Relaxed structures: PbSnO3/Sr0.5Pb0.5SnO3 on Ba0.5Ca0.5HfO3(001)

Each layer is strained to the substrate's lattice, and an alloy is one ordered cell. In a superlattice, the layers' middles were held while the interfaces relaxed.

Bulk PbSnO3, strained in its (001) plane, started from a⁻a⁻c⁺ tilts (PbSnO3), relaxed in r2SCAN:
{"group": "Pnma", "cell": {"a": 5.774, "b": 8.099, "c": 5.774}, "sites": [["O", "4c", 0.0043, 0.25, 0.0657], ["O", "8d", 0.2323, 0.0385, 0.732], ["Pb", "4c", 0.0096, 0.75, 0.4885], ["Sn", "4a", 0, 0, 0]]}

Bulk PbSnO3, strained in its (001) plane, started from a⁻a⁻c⁻ tilts (PbSnO3), relaxed in r2SCAN:
{"group": "C2/c", "cell": {"a": 9.937, "b": 5.774, "c": 5.774, "beta": 125.52}, "sites": [["O", "4e", 0, 0.1835, 0.25], ["O", "8f", 0.209, 0.4996, 0.2086], ["Pb", "4e", 0, 0.2648, 0.75], ["Sn", "4d", 0.25, 0.25, 0.5]]}

Bulk Sr0.5Pb0.5SnO3, strained in its (001) plane, started from a⁻a⁻c⁺ tilts (Sr0.5Pb0.5SnO3), relaxed in r2SCAN:
{"group": "P2_1/m", "cell": {"a": 5.774, "b": 8.071, "c": 5.774, "beta": 90.0}, "sites": [["O", "2e", 0.069, 0.75, 0.01], ["O", "2e", 0.433, 0.75, 0.5093], ["O", "4f", 0.2285, 0.0397, 0.2714], ["O", "4f", 0.2792, 0.0342, 0.7785], ["Pb", "2e", 0.0113, 0.25, 0.5151], ["Sn", "2a", 0, 0, 0], ["Sn", "2d", 0.5, 0, 0.5], ["Sr", "2e", 0.4958, 0.25, 0.0216]]}

Bulk Sr0.5Pb0.5SnO3, strained in its (001) plane, started from a⁻a⁻c⁻ tilts (Sr0.5Pb0.5SnO3), relaxed in r2SCAN:
{"group": "P2/c", "cell": {"a": 5.774, "b": 5.774, "c": 8.054, "beta": 90.0}, "sites": [["O", "2e", 0, 0.0727, 0.75], ["O", "2f", 0.5, 0.432, 0.75], ["O", "4g", 0.2465, 0.2537, 0.0408], ["O", "4g", 0.2467, 0.2535, 0.4592], ["Pb", "2f", 0.5, 0.0192, 0.25], ["Sn", "2a", 0, 0, 0], ["Sn", "2b", 0.5, 0.5, 0], ["Sr", "2e", 0, 0.4953, 0.25]]}

A superlattice of the two layers (72 O, 17 Pb, 24 Sn and 7 Sr atoms), relaxed in r2SCAN:
120
Lattice="5.774 0 0 0 5.774 0 0 0 48.5028" pbc="T T T"
Sn 2.879 2.897 0.002
O 4.182 1.299 0.265
O 4.448 4.214 0.303
O 0.371 0.027 2.022
Pb 5.711 2.837 2.027
O 2.506 2.896 2.025
Pb 2.955 5.731 2.011
O 4.225 1.339 3.739
O 4.445 4.219 3.738
Sn 0 0 4.048
Sn 2.888 2.887 4.05
O 1.337 1.548 4.358
O 1.548 4.432 4.358
Pb 2.819 0.054 6.074
Pb 0.066 2.944 6.073
O 3.263 2.866 6.074
O 5.397 5.748 6.074
O 1.339 1.546 7.787
O 1.548 4.433 7.787
Sn 0 0 8.099
Sn 2.887 2.887 8.099
O 4.226 1.341 8.41
O 4.435 4.228 8.41
O 0.379 0.025 10.123
Pb 5.708 2.831 10.123
O 2.508 2.912 10.123
Pb 2.953 5.718 10.123
O 4.226 1.341 11.837
O 4.435 4.228 11.837
Sn 0 0 12.148
Sn 2.887 2.887 12.148
O 1.339 1.546 12.46
O 1.548 4.433 12.46
Pb 2.821 0.056 14.173
Pb 0.066 2.943 14.173
O 3.266 2.862 14.173
O 5.395 5.749 14.173
O 1.331 1.552 15.891
O 1.553 4.436 15.892
Sn 2.889 2.885 16.198
Sn 5.773 5.773 16.199
O 4.219 1.333 16.508
O 4.448 4.214 16.508
O 0.371 0.034 18.226
Pb 5.711 2.824 18.222
O 2.511 2.908 18.223
Pb 2.948 5.711 18.237
O 4.456 4.208 19.949
O 4.173 1.291 19.99
Sn 2.879 2.896 20.246
Sn 0.011 0 20.253
O 1.321 1.565 20.573
O 1.588 4.473 20.56
Sr 2.868 0.126 22.272
O 3.269 2.837 22.267
Pb 0.068 2.978 22.274
O 5.375 5.722 22.27
O 1.322 1.568 23.972
O 1.611 4.496 24.009
Sn 0.001 0.002 24.288
Sn 2.889 2.889 24.286
O 4.163 1.282 24.563
O 4.455 4.21 24.606
O 0.397 0.056 26.306
Pb 5.71 2.802 26.305
O 2.501 2.944 26.305
Sr 2.911 5.652 26.306
O 4.162 1.28 28.048
O 4.457 4.207 28.004
Sn 0 0.002 28.324
Sn 2.887 2.889 28.323
O 1.319 1.569 28.641
O 1.613 4.497 28.6
Sr 2.863 0.125 30.342
O 3.273 2.835 30.342
Pb 0.065 2.976 30.342
O 5.376 5.717 30.342
O 1.319 1.567 32.04
O 1.612 4.495 32.085
Sn 0 0 32.36
Sn 2.887 2.887 32.36
O 4.162 1.279 32.636
O 4.455 4.207 32.681
O 0.398 0.058 34.378
Pb 5.709 2.8 34.378
O 2.5 2.94 34.378
Sr 2.911 5.649 34.378
O 4.162 1.279 36.12
O 4.455 4.207 36.076
Sn 0 0 36.396
Sn 2.887 2.887 36.396
O 1.319 1.567 36.716
O 1.612 4.495 36.672
Sr 2.863 0.125 38.414
O 3.274 2.834 38.414
Pb 0.065 2.974 38.414
O 5.376 5.716 38.414
O 1.318 1.568 40.114
O 1.613 4.496 40.156
Sn 0 0 40.431
Sn 2.887 2.887 40.432
O 4.16 1.278 40.707
O 4.456 4.205 40.75
O 0.397 0.053 42.448
Pb 5.711 2.804 42.449
O 2.5 2.944 42.449
Sr 2.91 5.649 42.448
O 4.454 4.208 44.148
O 4.16 1.278 44.191
Sn 5.773 0.002 44.466
Sn 2.888 2.886 44.468
O 1.608 4.492 44.744
O 1.322 1.564 44.781
Sr 2.866 0.125 46.478
O 3.268 2.833 46.486
Pb 0.07 2.987 46.48
O 5.372 5.712 46.483
O 1.33 1.556 48.176
O 1.577 4.462 48.185
Sn 0.011 0.003 48.498
